Relaxed structures from a DFT study of atomic Cl adsorbed on bare monoclinic HfO2(-111)

They can include metastable forms and reference structures, such as a clean host or a free molecule. Learned potentials proposed many of the starting structures, and made any amorphous part.

A slab (ClHf36O72, net moment 1 μB), relaxed in r2SCAN+rVV10 with the first 36 atoms held:
109
Lattice="11.8704 0 0 -4.9449 11.0328 0 0 0 26" pbc="T T F"
O 7.925 3.174 5
O 2.319 6.852 5
O -3.286 10.529 5
O 10.59 0.415 5.448
O 4.985 4.093 5.448
O -0.62 7.771 5.448
O 4.385 0.5 5.553
O -1.22 4.177 5.553
O 5.045 7.855 5.553
O 8.164 0.628 5.949
Hf 9.442 2.306 5.904
O 2.559 4.306 5.949
Hf 3.837 5.984 5.904
O -3.046 7.983 5.949
Hf -1.768 9.662 5.904
O 1.771 1.988 6.135
O 8.036 5.665 6.135
O 2.431 9.343 6.135
Hf 3.791 2.556 6.16
Hf -1.815 6.234 6.16
Hf 4.451 9.911 6.16
Hf 6.25 0.095 6.445
Hf 0.579 0.316 6.425
Hf 0.645 3.773 6.445
Hf 6.844 3.994 6.425
Hf 6.91 7.45 6.445
Hf 1.239 7.671 6.425
O 5.826 2.099 6.943
O 0.221 5.776 6.943
O 6.486 9.454 6.943
O -0.571 2.208 7.154
O 5.695 5.886 7.154
O 0.089 9.564 7.154
O 8.513 3.061 7.492
O 2.908 6.738 7.492
O -2.697 10.416 7.492
O 3.743 2.9 8.132
O -1.871 6.585 8.135
O 4.398 10.26 8.121
O 6.635 0.181 8.497
O 1.036 3.866 8.497
O 7.304 7.53 8.498
O 0.219 0.264 8.736
O 6.5 3.948 8.735
O 0.892 7.628 8.731
Hf 5.486 2.022 9.032
Hf -0.126 5.711 9.026
Hf 6.163 9.374 9.04
O 4.208 0.435 9.201
O -1.394 4.112 9.172
O 4.877 7.777 9.167
Hf -0.276 2.247 9.281
Hf 5.985 5.922 9.274
Hf 0.357 9.611 9.288
Hf 8.544 3.55 9.502
Hf 2.943 7.203 9.471
Hf -2.694 10.883 9.505
O 9.658 1.673 9.609
O 4.042 5.349 9.583
O -1.565 9.031 9.571
Hf 8.379 0.091 9.717
Hf 2.763 3.753 9.743
Hf -2.847 7.458 9.773
O 1.773 1.84 10.037
O 2.423 9.186 10.046
O 8.035 5.525 10.063
O 7.225 1.924 10.277
O 1.62 5.613 10.278
O -3.985 9.272 10.283
O 4.538 2.891 10.647
O -1.08 6.571 10.643
O 5.105 10.168 10.612
O -0.212 2.831 11.259
O 6.018 6.425 11.281
O 0.431 10.105 11.303
O 8.836 3.579 11.616
O 3.235 7.271 11.597
O -2.346 10.921 11.613
O 8.033 0.002 11.823
O 2.439 3.703 11.825
O -3.182 7.387 11.877
O 0.141 0.171 12.235
Hf 2.16 9.093 12.212
Hf 1.402 1.785 12.35
Hf 7.625 1.996 12.33
Hf 7.703 5.471 12.344
Hf 2.032 5.691 12.326
Hf -3.572 9.403 12.452
Hf 4.488 3.267 12.603
O 6.503 3.776 12.636
Hf -1.099 6.896 12.605
Hf 5.139 10.608 12.564
O 0.945 7.515 12.709
O 5.764 1.387 12.936
Hf -1.177 3.496 12.854
O 0.144 5.166 12.861
Hf 5.116 7.181 12.876
O 6.368 8.884 12.872
Hf -0.64 10.858 12.857
O -1.489 8.878 13.025
O 9.493 1.605 13.19
O 3.326 1.745 13.227
O 3.899 5.295 13.201
O -2.314 5.357 13.316
O 3.923 9.042 13.291
O 0.305 2.57 13.763
O 6.612 6.289 13.77
O 1.01 9.959 13.846
Cl -3.087 10.584 14.639

A slab (ClHf36O72, net moment 1 μB), relaxed in r2SCAN+rVV10 with the first 36 atoms held:
109
Lattice="11.8704 0 0 -4.9449 11.0328 0 0 0 26" pbc="T T F"
O 7.925 3.174 5
O 2.319 6.852 5
O -3.286 10.529 5
O 10.59 0.415 5.448
O 4.985 4.093 5.448
O -0.62 7.771 5.448
O 4.385 0.5 5.553
O -1.22 4.177 5.553
O 5.045 7.855 5.553
O 8.164 0.628 5.949
Hf 9.442 2.306 5.904
O 2.559 4.306 5.949
Hf 3.837 5.984 5.904
O -3.046 7.983 5.949
Hf -1.768 9.662 5.904
O 1.771 1.988 6.135
O 8.036 5.665 6.135
O 2.431 9.343 6.135
Hf 3.791 2.556 6.16
Hf -1.815 6.234 6.16
Hf 4.451 9.911 6.16
Hf 6.25 0.095 6.445
Hf 0.579 0.316 6.425
Hf 0.645 3.773 6.445
Hf 6.844 3.994 6.425
Hf 6.91 7.45 6.445
Hf 1.239 7.671 6.425
O 5.826 2.099 6.943
O 0.221 5.776 6.943
O 6.486 9.454 6.943
O -0.571 2.208 7.154
O 5.695 5.886 7.154
O 0.089 9.564 7.154
O 8.513 3.061 7.492
O 2.908 6.738 7.492
O -2.697 10.416 7.492
O 3.733 2.888 8.133
O -1.877 6.554 8.126
O 4.392 10.234 8.136
O 6.636 0.173 8.502
O 1.028 3.843 8.499
O 7.289 7.54 8.493
O 0.231 0.263 8.729
O 6.493 3.938 8.731
O 0.889 7.619 8.729
Hf 5.482 2.025 9.035
Hf -0.107 5.7 9.044
Hf 6.139 9.373 9.036
O 4.221 0.429 9.22
O 4.871 7.785 9.228
Hf -0.293 2.23 9.279
O -1.378 4.104 9.256
Hf 5.986 5.918 9.271
Hf 0.376 9.588 9.276
O 9.626 1.664 9.538
Hf 8.535 3.531 9.491
Hf 2.923 7.193 9.52
O -1.58 9.042 9.543
Hf -2.67 10.883 9.481
O 4.052 5.346 9.571
Hf 8.37 0.067 9.75
Hf 2.768 3.777 9.748
Hf -2.841 7.44 9.732
O 8.037 5.511 10.038
O 1.772 1.834 10.057
O 2.424 9.178 10.06
O 7.22 1.913 10.284
O 1.628 5.59 10.272
O -3.992 9.277 10.282
O 4.522 2.894 10.644
O -1.082 6.653 10.596
O 5.196 10.268 10.651
O -0.305 2.539 11.313
O 6.03 6.411 11.271
O 0.38 10.003 11.302
O 8.835 3.552 11.613
O -2.41 10.932 11.611
O 3.164 7.214 11.664
O 2.414 3.649 11.83
O -3.171 7.355 11.829
O 3.08 11.013 11.84
Hf 1.477 1.724 12.267
Hf 7.603 1.979 12.336
Hf -3.604 9.358 12.341
O -0.033 5.067 12.431
Hf 7.663 5.466 12.352
Hf 1.982 5.621 12.448
Hf 2.064 9.088 12.363
Hf 4.476 3.217 12.616
O 6.505 3.775 12.63
Hf -1.147 6.869 12.576
Hf 5.128 10.573 12.626
O 0.24 0.136 12.756
O 5.704 1.452 12.837
Hf -1.257 3.49 12.799
O 0.86 7.4 12.757
O 6.356 8.836 12.805
Hf 5.07 7.135 12.853
Hf -0.521 10.794 12.892
O 4.008 5.247 13.101
O 9.474 1.592 13.233
O -1.746 8.97 13.219
O 3.272 1.654 13.31
O -2.34 5.349 13.336
O 3.935 9.028 13.316
O 0.338 2.63 13.826
O 6.606 6.298 13.768
O 0.997 9.941 13.785
Cl 1.596 4.55 14.78
